Relaxed structures: amorphous Si5Se62Te33

A learned potential made each cell by melting and quenching, and DFT then relaxed it at 0 K.

A cell of the glass, with its volume free (62 Se, 5 Si and 33 Te atoms), relaxed in r2SCAN+rVV10:
100
Lattice="14.7031 0 0 0 14.7031 0 0 0 14.7031" pbc="T T T"
Te 8.435 10.049 0.095
Se 8.665 2.442 0.154
Te 4.533 13.95 0.344
Te 11.706 5.415 0.545
Te 11.928 10.269 0.677
Se 5.262 9.645 0.994
Se 11.205 0.088 1.058
Te 1.579 0.764 1.349
Se 3.075 8.609 1.674
Se 6.953 13.09 1.656
Te 1.505 4.712 1.903
Se 14.119 10.485 2.01
Te 8.787 7.813 2.117
Se 11.304 7.836 2.249
Te 0.429 7.259 2.435
Se 5.032 2.395 2.765
Se 6.623 4.091 2.829
Se 1.486 13.34 2.859
Te 8.105 0.144 2.977
Te 10.716 2.769 3.243
Se 5.323 6.016 3.171
Se 9.569 11.178 3.212
Se 14.061 12.462 3.328
Se 13.116 2.018 3.603
Te 4.588 12.123 3.849
Te 7.396 9.878 4.103
Se 1.851 1.932 4.214
Se 9.668 13.166 4.324
Se 1.814 4.242 4.523
Se 11.285 4.962 4.519
Se 0.948 7.383 4.927
Te 8.912 5.966 4.963
Te 4.712 1.497 5.207
Te 3.319 8.323 5.311
Te 2.567 11.07 5.416
Se 6.496 11.867 5.52
Te 12.529 7.838 5.623
Te 4.365 5.302 5.651
Si 13.073 1.455 5.823
Se 7.201 1.769 5.81
Se 6.478 7.561 5.967
Se 10.083 8.044 6.079
Se 14.457 14.408 6.208
Se 11.94 11.556 6.316
Se 11.091 0.604 6.642
Se 13.685 3.403 6.827
Si 12.528 13.604 7.142
Se 2.715 4.421 7.712
Se 4.447 12.847 7.688
Te 6.706 3.413 7.844
Se 13.153 6.537 7.755
Se 2.59 14.233 7.943
Te 7.335 8.864 8.042
Se 0.031 9.928 8.406
Si 12.723 10.998 8.398
Se 8.093 12.788 8.56
Te 10.361 3.713 8.677
Se 0.114 2.808 8.824
Se 1.82 6.161 8.938
Se 3.415 9.314 8.903
Te 6.172 14.332 8.958
Te 8.861 6.711 9.113
Si 13.384 8.249 9.231
Se 8.366 2.185 9.338
Se 12.795 13.073 9.353
Se 11.434 9.441 9.461
Te 5.053 7.567 9.943
Se 13.251 1.745 10.202
Se 3.229 2.245 10.276
Se 7.035 5.385 10.258
Se 7.879 11.23 10.404
Te 3.403 11.323 10.424
Te 2.294 14.544 10.503
Se 11.747 3.481 10.791
Se 3.115 6.079 10.914
Se 14.116 7.12 11.065
Se 5.226 2.472 11.409
Se 9.934 11.544 11.423
Se 1.205 10.98 11.768
Se 10.46 0.662 12.139
Se 7.217 14.248 12.363
Te 8.141 3.857 12.624
Se 7.605 8.922 12.685
Se 12.937 8.23 12.844
Se 5.604 12.712 13.071
Se 11.092 6.823 13.221
Te 5.018 8.883 13.234
Te 9.426 13.266 13.323
Te 1.7 3.107 13.409
Se 12.44 12.061 13.373
Se 2.174 14.304 13.734
Te 4.409 2.893 13.946
Se 1.166 5.502 13.867
Te 4.711 5.891 13.851
Se 12.474 3.142 14.015
Se 1.81 11.17 13.995
Si 10.713 1.723 14.207
Se 7.237 5.688 14.184
Se 2.053 8.762 14.261
Te 13.394 14.103 14.534

A cell of the glass, with its volume free (62 Se, 5 Si and 33 Te atoms), relaxed in r2SCAN+rVV10:
100
Lattice="14.7839 0 0 0 14.7839 0 0 0 14.7839" pbc="T T T"
Te 3.485 3.475 0.009
Se 12.083 10.689 0.069
Se 8.827 4.074 0.643
Te 13.419 2.084 0.848
Se 14.709 8.125 0.786
Te 2.951 0.989 1.137
Se 6.753 4.894 1.245
Se 8.971 0.509 1.462
Te 6.414 1.269 1.499
Se 7.346 7.175 1.548
Si 12.79 9.101 1.544
Te 10.301 11.726 1.641
Se 11.047 7.631 1.87
Te 0.065 13.05 1.948
Te 12.447 14.444 1.872
Se 5.97 12.301 2.034
Te 2.364 5.486 2.474
Te 4.461 8.587 2.525
Se 9.981 4.202 2.742
Se 8.85 9.845 2.77
Si 0.534 8.734 2.913
Te 2.428 10.448 2.878
Se 13.859 3.446 3.019
Se 1.368 3.341 3.512
Se 7.67 11.649 3.645
Se 13.373 9.707 3.673
Te 4.475 13.383 3.764
Se 5.925 0.79 3.897
Se 1.129 6.988 4.224
Se 8.728 3.051 4.273
Se 5.146 5.115 4.4
Se 0.029 12.845 4.487
Se 8.39 7.028 4.663
Te 12.088 1.076 4.795
Se 0.451 0.248 5.287
Te 4.782 8.012 5.309
Se 10.492 6.468 5.534
Se 10.93 12.017 5.463
Se 10.196 14.232 5.578
Te 7.416 4.843 5.847
Se 3.792 3.954 5.908
Se 2.687 0.401 6.008
Se 4.382 10.472 6.135
Se 7.107 13.351 6.627
Se 12.053 2.944 6.694
Se 5.889 2.672 6.825
Te 1.314 10.095 6.783
Se 0.109 5.939 6.966
Se 8.374 1.843 7.336
Se 10.729 8.092 7.283
Se 13.521 9.792 7.266
Te 7.858 11.01 7.462
Te 12.686 12.211 7.498
Te 2.883 6.345 7.769
Se 8.48 8.041 8.11
Se 5.503 10.299 8.199
Se 2.689 14.188 8.186
Se 5.58 6.358 8.375
Si 7.654 14.712 8.357
Te 1.749 2.911 8.605
Se 2.211 8.733 8.724
Te 12.048 1.914 8.981
Te 0.498 0.166 9.25
Te 14.765 5.073 9.286
Se 0.015 12.304 9.514
Te 5.904 4.121 9.578
Se 5.85 0.375 9.725
Te 9.554 2.995 9.813
Se 11.77 9.736 9.949
Se 9.144 13.87 9.871
Te 12.491 7.295 10.312
Se 8.609 7.666 10.431
Te 3.109 2.923 10.963
Si 7.305 14.224 11.198
Te 9.597 9.81 11.348
Se 13.47 12.265 11.506
Te 2.784 11.607 11.655
Se 6.498 5.058 11.997
Se 4.564 8.326 11.965
Te 1.605 7.512 12.057
Se 0.882 10.033 12.115
Se 6.406 12.346 12.053
Se 0.923 2.225 12.264
Se 10.306 3.031 12.365
Se 12.238 4.434 12.506
Se 13.834 7.438 12.479
Te 12.509 0.874 12.631
Se 4.539 6.053 12.739
Se 7.591 1.01 12.867
Se 14.393 13.851 12.949
Se 10.772 13.766 13.092
Te 0.964 4.212 13.855
Te 5.237 9.577 14.119
Te 8.138 11.977 14.075
Se 2.902 12.174 14.198
Si 8.875 14.425 14.159
Se 7.445 8.251 14.251
Se 10.814 7.21 14.355
Se 4.294 14.045 14.503
Se 12.063 5.16 14.685

A cell of the glass, with its volume free (62 Se, 5 Si and 33 Te atoms), relaxed in r2SCAN+rVV10:
100
Lattice="14.8427 0 0 0 14.8427 0 0 0 14.8427" pbc="T T T"
Se 5.135 3.218 0.659
Se 11.481 10.388 0.686
Se 13.854 10.964 0.725
Te 13.946 4.557 0.933
Te 3.163 4.884 1.045
Se 0.367 7.481 1.038
Si 8.117 13.575 1.217
Se 1.337 0.925 1.251
Se 12.907 2.186 1.542
Se 3.471 9.482 1.451
Se 8.235 11.303 1.504
Se 10.321 14.066 1.682
Se 10.696 2.675 1.926
Se 6.797 4.09 2.047
Te 6.775 8.27 2.014
Si 10.376 11.804 2.087
Se 12.069 5.709 2.528
Se 9.23 7.689 2.455
Se 6.524 14.533 2.532
Se 4.582 11.203 2.563
Te 13.612 7.756 3.051
Se 2.546 8.224 3.28
Se 2.882 12.6 3.372
Se 5.583 6.53 3.495
Te 2.851 2.375 4.082
Se 6.581 3.012 4.146
Se 11.074 11.368 4.211
Se 14.744 10.737 4.539
Te 0.511 3.776 4.604
Si 7.159 13.959 4.657
Se 4.36 8.147 4.757
Se 9.129 7.615 4.876
Se 0.923 14.795 5.018
Se 7.387 11.715 5.111
Se 9.265 14.699 5.153
Te 12.074 4.65 5.263
Te 4.625 4.097 5.437
Se 13.951 1.192 5.53
Te 2.206 11.319 5.521
Si 9.506 12.449 5.515
Te 11.528 7.386 5.604
Se 5.455 0.066 5.796
Te 1.559 5.896 6.087
Te 13.443 10.11 6.739
Se 6.439 6.428 7.024
Se 8.387 3.086 7.194
Te 12.141 13.869 7.187
Te 2.201 14.201 7.251
Se 10.177 12.099 7.662
Se 1.805 8.747 7.81
Se 5.2 11.801 7.87
Se 6.015 14.045 7.939
Se 2.718 1.756 8.044
Se 11.832 4.426 7.975
Te 8.619 5.49 8.006
Se 13.965 12.22 7.996
Te 9.41 9.031 8.448
Te 13.927 2.801 8.558
Se 6.873 2.158 8.707
Te 1.081 5.171 8.726
Se 4.875 6.238 8.812
Te 13.603 6.83 8.898
Te 4.071 8.687 9.038
Se 11.803 9.206 9.233
Se 3.278 11.728 9.295
Te 12.214 0.608 9.473
Se 0.429 8.693 9.759
Se 1.462 1.945 10.013
Se 8.115 9.054 10.647
Te 8.375 1.898 10.785
Te 5.791 12.487 10.831
Te 1.276 13.998 10.783
Se 8.271 13.012 10.93
Se 13.304 3.145 11.135
Te 11.876 11.938 11.07
Se 11.415 4.529 11.187
Se 7.313 5.536 11.804
Se 3.721 5.755 12.126
Te 12.437 6.661 12.134
Te 9.319 10.928 12.079
Te 1.117 11.537 12.16
Se 6.896 3.252 12.321
Te 4.824 9.472 12.35
Se 1.414 5.439 12.356
Se 0.196 0.33 12.802
Te 11.137 1.225 13.104
Se 3.976 0.461 13.436
Te 11.385 13.206 13.482
Se 4.101 7.388 13.803
Se 6.759 10.32 13.755
Te 5.252 12.979 13.76
Se 7.477 6.504 13.959
Se 7.488 14.324 14.007
Se 9.465 7.747 14.107
Te 1.565 3.395 14.166
Si 1.917 14.668 14.248
Se 14.566 9.242 14.261
Se 11.365 6.349 14.426
Se 2.035 12.338 14.449
Se 9.498 2.307 14.626

A cell of the glass, with its volume free (62 Se, 5 Si and 33 Te atoms), relaxed in r2SCAN+rVV10:
100
Lattice="14.8307 0 0 0 14.8307 0 0 0 14.8307" pbc="T T T"
Se 2.372 2.639 0.01
Te 10.614 7.695 0.069
Te 9.901 1.162 0.322
Se 4.988 9.82 0.252
Se 5.616 1.004 0.436
Se 3.13 6.54 0.592
Te 14.426 10.358 0.883
Se 12.157 4.536 1.085
Se 6.669 4.51 1.247
Te 0.728 1.481 1.536
Te 10.726 12.808 1.54
Se 3.401 12.966 1.525
Te 13.506 13.417 1.805
Te 3.106 10.499 1.923
Se 9.846 10.477 2.062
Te 7.154 1.963 2.287
Te 11.235 2.598 2.457
Te 14.628 7.482 2.527
Se 2.326 7.149 2.764
Se 6.741 8.882 2.874
Te 11.221 8.545 3.345
Se 7.631 14.269 3.62
Se 4.286 13.678 3.718
Se 9.976 14.398 3.721
Se 3.562 3.625 3.761
Se 14.13 5.173 3.757
Te 7.3 11.219 3.799
Se 9.42 3.878 3.926
Se 13.674 14.776 4.034
Te 1.779 1.857 4.146
Te 7.445 6.779 4.096
Se 1.242 11.618 4.221
Se 5.579 2.622 4.357
Se 4.923 11.734 4.772
Te 12.22 6.075 5.13
Te 5.096 6.593 5.519
Te 0.909 9.498 5.544
Te 11.459 10.051 5.701
Te 14.549 13.232 5.918
Se 10.365 3.23 6.014
Te 5.136 0.226 6.616
Se 9.282 9.26 6.793
Te 9.14 1.148 6.873
Se 2.97 9.338 6.977
Te 13.979 2.951 7.142
Se 9.408 6.94 7.112
Se 2.992 1.334 7.284
Se 5.946 4.961 7.28
Se 0.557 5.154 7.285
Se 12.611 14.714 7.338
Te 13.645 6.933 7.492
Se 8.779 12.853 7.479
Se 6.87 11.528 7.763
Te 5.045 13.058 8.609
Se 7.661 2.129 8.721
Se 12.086 3.674 8.672
Te 12.177 11.923 8.657
Si 5.302 6.055 9.187
Se 2.211 9.846 9.234
Se 3.796 2.492 9.258
Se 5.697 8.317 9.308
Se 11.927 9.458 9.414
Te 13.749 0.595 9.48
Te 10.451 6.435 9.477
Se 3.065 6.05 9.552
Se 9.985 12.944 9.583
Si 3.542 8.224 10.092
Se 2.003 13.503 10.089
Se 1.845 2.597 10.53
Se 6.367 4.559 10.603
Se 14.775 6.938 10.633
Se 8.826 1.823 10.729
Se 13.009 3.525 10.943
Se 8.578 7.203 10.989
Te 9.03 9.764 11.137
Se 7.567 14.619 11.184
Te 13.498 13.266 11.316
Si 1.862 0.517 11.487
Se 5.165 11.523 11.617
Te 14.618 9.152 11.832
Se 11.852 9.481 11.76
Si 3.344 12.888 11.872
Te 12.723 5.797 12.038
Se 3.395 8.167 12.363
Se 11.28 13.519 12.352
Se 5.033 4.469 12.548
Se 3.818 0.156 12.617
Se 14.79 0.426 12.734
Si 3.924 10.256 13.112
Se 11.111 2.204 13.24
Se 2.115 11.651 13.346
Se 8.271 13.875 13.311
Se 7.892 9.992 13.473
Se 7.117 4.452 13.83
Te 10.486 4.813 13.931
Se 14.53 8.159 14.347
Se 12.642 11.636 14.333
Te 1.451 4.999 14.403
Se 8.113 7.879 14.407
Se 6.361 13.691 14.783

A cell of the glass, with its volume free (62 Se, 5 Si and 33 Te atoms), relaxed in r2SCAN+rVV10:
100
Lattice="14.8206 0 0 0 14.8206 0 0 0 14.8206" pbc="T T T"
Te 4.293 7.203 0.167
Te 11.415 12.418 0.157
Se 5.092 1.374 0.47
Te 13.589 2.952 0.515
Se 9.816 8.838 0.537
Se 3.557 12.553 0.52
Te 0.735 9.063 0.695
Se 11.068 1.942 0.93
Si 3.303 2.587 1.233
Se 6.749 6.746 1.257
Se 12.849 5.545 1.433
Se 8.617 14.358 1.557
Si 3.955 14.555 1.602
Se 6.169 10.389 1.982
Se 2.047 0.876 2.131
Se 14.375 11.616 2.441
Se 10.078 12.624 2.355
Si 4.424 11.779 2.504
Se 4.08 3.965 2.894
Se 13.367 0.208 2.98
Se 2.36 7.616 3.151
Se 5.695 6.96 3.306
Se 5.067 13.773 3.432
Se 8.73 4.955 3.502
Te 1.855 5.075 3.512
Te 14.068 2.605 3.619
Se 12.03 8.446 3.707
Te 9.471 8.674 3.701
Te 7.472 2.745 3.852
Se 3.013 10.684 3.933
Se 1.311 12.343 3.871
Se 6.316 9.167 4.003
Te 11.137 4.219 4.11
Te 12.474 10.995 4.065
Se 0.323 8.034 4.276
Te 10.215 0.607 4.904
Se 12.595 14.269 5.065
Se 7.996 12.147 5.312
Se 5.859 3.519 5.69
Se 3.276 1.256 5.915
Te 0.842 0.37 6.033
Se 8.979 7.886 6.137
Se 10.105 11.601 6.245
Se 11.163 4.047 6.633
Te 14.538 4.347 6.612
Te 7.599 14.286 6.649
Te 1.153 8.802 6.686
Se 10.082 1.866 7.038
Se 13.167 6.442 7.039
Se 2.057 5.281 7.086
Si 9.807 9.614 7.322
Se 0.129 11.052 7.351
Te 1.878 12.933 7.51
Te 6.688 3.145 8.048
Se 5.512 13.361 8.001
Te 4.216 0.768 8.215
Se 11.939 9.421 8.199
Te 12.689 13.807 8.371
Se 5.099 8.143 8.463
Se 7.918 5.402 8.557
Te 12.996 1.593 9.077
Se 8.644 9.814 9.278
Se 2.033 5.407 9.462
Se 2.901 10.914 9.534
Te 13.339 5.948 9.637
Se 0.677 1.701 9.74
Te 2.211 8.032 9.754
Te 5.958 6.273 9.934
Se 10.781 13.185 9.947
Te 5.284 10.368 10.023
Si 10.761 9.739 10.138
Se 10.873 6.182 10.313
Te 7.317 13.458 10.729
Te 1.138 14.327 10.923
Te 14.574 8.793 10.964
Se 4.119 2.864 11.163
Se 7.454 3.089 11.446
Se 11.515 11.48 11.408
Se 5.742 1.312 11.712
Se 10.906 8.075 11.722
Se 1.064 10.854 12.019
Se 5.472 12.498 12.066
Se 9.594 2.673 12.164
Te 7.433 8.084 12.342
Se 12.675 14.815 12.632
Se 13.126 3.127 12.722
Te 14.252 5.462 12.692
Se 8.812 13.91 12.807
Se 5 8.619 12.892
Se 1.705 0.197 13.244
Te 4.126 4.643 13.181
Se 1.854 7.824 13.709
Se 8.37 9.958 13.906
Se -0.001 11.15 14.06
Se 12.601 6.682 14.229
Se 2.124 3.783 14.507
Te 14.205 14.763 14.53
Te 9.603 3.581 14.639
Te 7.095 13.295 14.588
Se 11.899 9.888 14.818

A cell of the glass, with its volume free (62 Se, 5 Si and 33 Te atoms), relaxed in r2SCAN+rVV10:
100
Lattice="14.8484 0 0 0 14.8484 0 0 0 14.8484" pbc="T T T"
Se 8.564 9.909 0.167
Se 8.645 13.085 0.17
Se 6.548 14.094 0.182
Se 12.798 3.799 0.498
Se 11.868 0.121 0.62
Se 5.986 7.372 0.599
Se 0.208 13.61 0.615
Se 9.099 7.748 0.909
Se 1.459 10.064 0.915
Si 14.437 11.429 0.94
Si 2.432 13.322 1.137
Te 0.199 3.057 1.416
Se 5.104 9.311 1.628
Te 11.156 2.285 1.739
Se 6.727 2.81 1.65
Se 3.735 4.428 1.721
Se 11.326 8.009 1.656
Se 3.235 0.27 2.158
Te 2.152 6.305 2.436
Se 2.495 11.493 2.52
Te 6.312 0.404 2.556
Se 13.694 10.678 2.97
Te 11.232 11.201 3.046
Se 8.87 0.071 3.094
Si 5.497 4.033 3.16
Se 0.318 4.739 3.339
Se 6.801 5.901 3.414
Se 5.749 12.455 3.769
Se 7.789 11.413 3.939
Te 4.782 9.014 4.128
Se 14.649 0.672 4.168
Se 10.829 5.35 4.195
Te 11.068 7.944 4.201
Se 8.681 2.105 4.456
Te 11.313 13.415 4.842
Se 13.24 2.373 4.919
Se 7.189 9.236 4.865
Se 5.011 2.816 5.003
Te 8.547 5.267 5.302
Se 14.48 7.37 5.286
Te 3.008 14.121 5.458
Te 2.418 3.515 5.714
Te 13.905 13.538 5.658
Se 5.552 13.949 5.655
Se 1.227 10.625 6.033
Se 10.13 1.51 6.268
Te 1.713 8.125 6.326
Te 14.263 3.937 6.716
Se 5.747 5.288 6.943
Te 13.366 9.88 7.015
Se 9.749 10.599 7.212
Se 4.499 10.408 7.424
Se 7.49 10.498 7.69
Te 9.304 3.702 7.851
Te 11.023 8.426 7.864
Se 2.371 13.845 7.895
Te 9.316 14.159 8.03
Se 6.561 7.127 8.194
Se 7.251 0.911 8.355
Te 2.889 2.889 8.415
Se 5.375 3.588 8.532
Te 2.484 11.279 8.537
Se 14.398 2.341 8.748
Te 12.137 1.101 8.822
Se 13.651 6.317 8.834
Te 13.212 12.086 8.818
Te 0.491 8.025 9.18
Se 5.694 14.391 9.392
Te 8.535 6.131 9.549
Te 2.885 6.46 9.841
Se 10.581 2.713 9.986
Se 7.192 11.398 10.027
Se 9.008 12.859 10.327
Se 4.301 8.445 10.52
Se 12.43 10.554 10.76
Se 3.886 12.095 10.754
Se 8.028 9.265 11.035
Se 7.12 4.827 11.285
Se 4.029 3.115 11.834
Te 11.648 5.743 11.848
Se 13.627 13.921 11.827
Se 1.171 14.606 11.894
Te 6.444 14.696 11.852
Te 0.282 4.218 12.116
Se 0.874 10.804 12.138
Si 2.253 12.607 12.225
Si 13.658 11.707 12.318
Te 0.9 6.864 12.589
Te 9.674 10.078 12.713
Te 4.025 0.719 12.846
Se 3.778 8.975 12.78
Se 8.084 5.774 13.203
Se 12.229 7.804 13.236
Se 2.268 3.428 13.456
Se 10.076 4.533 13.465
Te 10.23 14.505 13.607
Te 3.898 6.788 14.06
Se 3.622 12.644 14.084
Se 12.709 11.071 14.327
Se 14.142 7.218 14.549
